Relaxed structures: Fm-3m LaS(100) on P4/nmm LaCuOSe(102)

3 cells of LaS(100) on 1 of LaCuOSe(102), with [011] along [010]; the film is strained by −2.5% and −4.3% in the plane and +1.1% along its normal. The learned potential PET-MAD placed the film on the substrate, for up to three pairs of terminations. DFT then relaxed up to 6 Å on each side of the interface, with the rest of the substrate held and the rest of the film rigid, and the same atoms of each slab alone.

The interface (14 Cu, 26 La, 14 O, 12 S and 14 Se atoms), relaxed in r2SCAN+rVV10:
80
Lattice="4.0426 0 0 0 11.9122 0 0 0 44.8" pbc="T T F"
O 0 1.399 7.058
Se 4.042 9.895 7.416
Cu 0.002 7.51 7.576
La 4.041 3.62 7.734
La 2.017 0.488 7.806
Se 2.021 6.237 7.813
O 2.021 2.746 8.501
Cu 2.023 8.868 8.501
Cu 0.005 10.063 9.881
O 4.042 4.103 9.984
Se 0.002 0.611 10.44
La 4.042 6.408 10.607
La 2.019 3.207 10.855
Se 2.024 8.999 10.965
O 2.022 5.494 11.438
Cu 2.024 11.438 11.418
Cu 0 0.937 12.915
O 0 6.893 12.915
Se 0 3.389 13.402
La 0 9.172 13.561
La 2.021 5.986 13.754
Se 2.021 11.77 13.913
Cu 2.021 2.309 14.4
O 2.021 8.265 14.4
Cu 0 3.681 15.884
O 0 9.637 15.884
Se 0 6.133 16.371
La 0 0.004 16.53
La 2.021 8.729 16.723
Se 2.021 2.601 16.882
Cu 2.021 5.053 17.369
O 2.021 11.009 17.369
O 0 0.469 18.853
Cu 0 6.425 18.853
Se 0 8.876 19.34
La 0 2.748 19.499
La 2.021 11.473 19.692
Se 2.021 5.345 19.851
O 2.021 1.84 20.337
Cu 2.021 7.797 20.337
O 0 3.229 21.823
Cu 0.003 9.148 21.843
Se 0.001 11.621 22.266
La 0.001 5.521 22.447
La 2.022 2.307 22.654
Se 2.023 8.065 22.849
Cu 2.023 10.508 23.21
O 2.022 4.604 23.295
Cu 4.041 11.873 24.718
O 0.001 5.999 24.812
Se 4.04 2.42 25.405
La 2.022 5.048 25.574
La 0.002 8.23 25.613
Se 2.022 10.728 25.692
Cu 2.019 1.218 25.886
O 2.024 7.277 26.402
S 0.008 4.939 28.393
S 0.007 8.942 28.65
S 0.008 0.974 28.807
La 2.03 2.91 28.822
La 2.028 6.957 28.826
La 2.029 10.956 28.76
La 0.008 4.956 31.617
La 0.008 0.974 31.738
S 2.029 2.959 31.692
S 2.029 6.923 31.736
La 0.008 8.886 31.7
S 2.029 10.888 31.693
S 0.007 0.966 34.632
La 2.03 2.95 34.636
S 0.007 4.937 34.632
La 2.03 6.921 34.636
S 0.007 8.908 34.632
La 2.03 10.892 34.636
La 0.007 0.967 37.472
La 0.007 4.938 37.472
La 0.007 8.909 37.472
S 2.029 2.953 37.743
S 2.029 6.924 37.743
S 2.029 10.895 37.743

The strained slab of Fm-3m LaS(100) alone (12 La and 12 S atoms), relaxed in r2SCAN+rVV10:
24
Lattice="4.0426 0 0 0 11.9122 0 0 0 22.4" pbc="T T F"
S 0.011 0.962 6.638
S 0.011 4.933 6.638
S 0.011 8.903 6.638
La 2.033 2.947 6.93
La 2.033 6.918 6.93
La 2.033 10.889 6.93
La 0.012 0.96 9.718
La 0.012 4.931 9.717
La 0.012 8.901 9.717
S 2.033 2.945 9.759
S 2.033 6.916 9.759
S 2.033 10.887 9.759
S 0.013 0.958 12.666
La 2.035 2.942 12.67
S 0.013 4.929 12.666
La 2.035 6.913 12.67
S 0.013 8.9 12.666
La 2.035 10.884 12.67
La 0.012 0.959 15.506
La 0.012 4.93 15.506
La 0.012 8.901 15.506
S 2.034 2.946 15.776
S 2.034 6.916 15.776
S 2.034 10.887 15.776
